Relaxed structures from a DFT study of an O vacancy in amorphous In-Zn oxide (In:Zn = 5:1)

They can include metastable forms and reference structures, such as a clean host or a free molecule. Learned potentials proposed many of the starting structures, and made any amorphous part.

A periodic cell (In60O101Zn12), relaxed in HSE06:
173
Lattice="13.2983 0 0 0 13.2983 0 0 0 13.2983" pbc="T T T"
In 1.196 8.509 -0.001
O 5.963 11.164 0.05
Zn 6.312 13.096 0.19
In 12.483 5.346 0.282
In 0.772 11.715 0.318
O 11.012 6.893 0.439
In 7.927 10.365 0.37
O 0.741 0.627 0.513
In 6.921 5.578 0.511
In 4.183 7.341 0.467
O 0.425 3.694 0.569
O 8.422 8.298 0.586
In 11.029 9.025 0.78
O 2.917 12.123 0.764
O 3.332 2.569 0.906
In 10.11 13.041 0.866
O 0.59 6.818 0.98
O 13.057 9.894 0.978
O 2.992 8.902 1.065
O 10.01 10.898 1.155
O 3.386 5.386 1.281
O 6.228 0.937 1.73
O 11.476 1.399 1.732
Zn 10.491 3.423 1.687
O 5.864 6.997 1.776
O 6.062 4.154 1.878
In 1.886 3.85 2.02
O 8.496 5.745 2.086
In 4.825 2.22 2.409
O 11.624 4.841 2.357
Zn 10.402 6.415 2.448
O 8.976 2.62 2.524
O 0.802 11.949 2.519
In 0.054 0.655 2.582
In 7.732 7.866 2.554
Zn 4.777 5.511 2.735
O 7.621 10.031 2.655
Zn 2.803 12.164 2.745
O 10.297 8.456 2.796
O 9.355 12.969 2.832
In 1.171 7.246 2.85
Zn 13.086 10.35 2.985
In 7.595 0.873 3.171
O 0.972 2.342 3.235
In 9.578 10.709 3.245
In 7.705 4.141 3.263
O 3.542 0.586 3.461
O 3.547 3.449 3.516
O 1.061 5.249 3.552
In 10.497 1.395 3.723
O 0.009 8.606 3.776
O 2.86 7.504 3.928
O 12.071 0.113 4.084
O 3.664 11.208 4.141
O 6.299 2.586 4.186
O 11.468 10.553 4.164
O 6.647 12.667 4.329
In 12.358 4.676 4.37
O 7.638 7.145 4.477
O 10.927 6.252 4.604
O 5.485 8.889 4.578
In 6.599 10.558 4.551
In 2.326 1.896 4.737
O 4.749 5.582 4.703
O 11.301 2.956 4.849
In 11.488 8.364 4.774
In 3.476 9.273 4.809
O 8.724 1.374 4.899
In 2.563 5.582 5.022
In 4.698 12.881 5.074
O 8.08 4.462 5.246
O 8.617 10.932 5.163
In 4.762 3.546 5.327
Zn 5.901 7.131 5.318
In 11.955 12.047 5.585
In 9.051 6.258 5.705
In 8.405 12.933 5.948
O 4.118 1.382 5.96
O 2.682 3.697 6.013
O 9.846 8.295 6.075
O 0.875 1.341 6.153
In 7.568 2.683 6.244
O 0.017 4.811 6.244
O 5.492 11.443 6.435
O 10.601 0.189 6.517
O 0.396 11.499 6.526
O 2.164 6.616 6.677
In 11.048 2.239 6.752
O 12.531 8.19 6.8
O 3.259 9.303 6.838
Zn 9.242 10.052 6.891
O 7.026 0.824 7.1
O 5.69 3.553 7.195
O 11.089 10.84 7.175
In 0.987 3.199 7.308
O 5.649 7.107 7.279
O 9.23 2.889 7.451
In 0.255 6.48 7.512
In 1.079 13.192 7.636
O 8.582 11.841 7.736
O 9.028 6.181 7.833
In 3.512 7.473 7.914
In 12.908 10.002 7.854
In 4.443 1.709 7.979
In 10.513 7.675 8
In 4.087 10.762 8.061
O 12.341 2.78 8.178
In 6.664 12.294 8.282
In 10.517 12.47 8.424
O 2.264 1.752 8.466
In 5.853 5.305 8.457
Zn 6.897 8.431 8.502
O 8.767 9.018 8.556
O 2.408 11.926 8.584
O 4.745 12.989 8.583
O 11.905 6.152 8.846
O 6.025 10.235 8.923
O 12.638 12.963 8.859
O 1.4 7.107 9.194
O 1.005 4.18 9.262
In 8.899 2.649 9.415
O 4.057 5.903 9.374
O 11.494 8.971 9.366
O 3.762 8.834 9.519
O 7.246 4.157 9.602
O 0.635 10.241 9.639
O 10.004 0.877 9.685
In 12.177 4.14 9.793
O 6.706 6.941 9.8
O 4.994 2.127 9.905
In 8.58 5.815 9.93
O 10.1 4.162 10.259
In 1.738 2.4 10.385
In 1.881 8.733 10.403
In 9.617 9.62 10.439
O 10.236 11.698 10.386
O 6.867 12.629 10.433
In 4.753 0.151 10.645
In 1.804 5.614 10.64
In 1.879 11.823 10.572
In 12.019 0.251 10.726
In 11.917 7.276 10.726
In 4.831 7.301 10.813
O 9.79 7.259 10.808
O 12.99 2.162 11.049
In 6.072 10.54 11.04
Zn 12.499 10.224 11.14
O 4.115 11.474 11.099
O 2.443 0.538 11.197
In 8.788 13.173 11.172
In 6.229 3.07 11.321
O 8.173 2.161 11.376
O 12.89 5.492 11.423
O 2.587 3.911 11.543
O 0.121 8.393 11.564
O 7.97 10.051 11.594
O 13.262 12.027 11.671
O 2.707 7.201 11.822
O 10.983 9.408 12.05
Zn 9.417 3.659 12.098
O 5.062 8.868 12.195
O 1.956 10.299 12.196
O 8.319 5.307 12.315
O 10.973 0.584 12.488
O 5.237 5.997 12.512
O 4.941 0.814 12.58
Zn 9.32 7.004 12.718
In 4.139 4.123 12.893
In 12.526 2.11 13.146
O 11.001 3.655 13.148
In 3.93 10.49 13.1
In 2.918 0.781 13.24
O 8.289 12.725 13.159
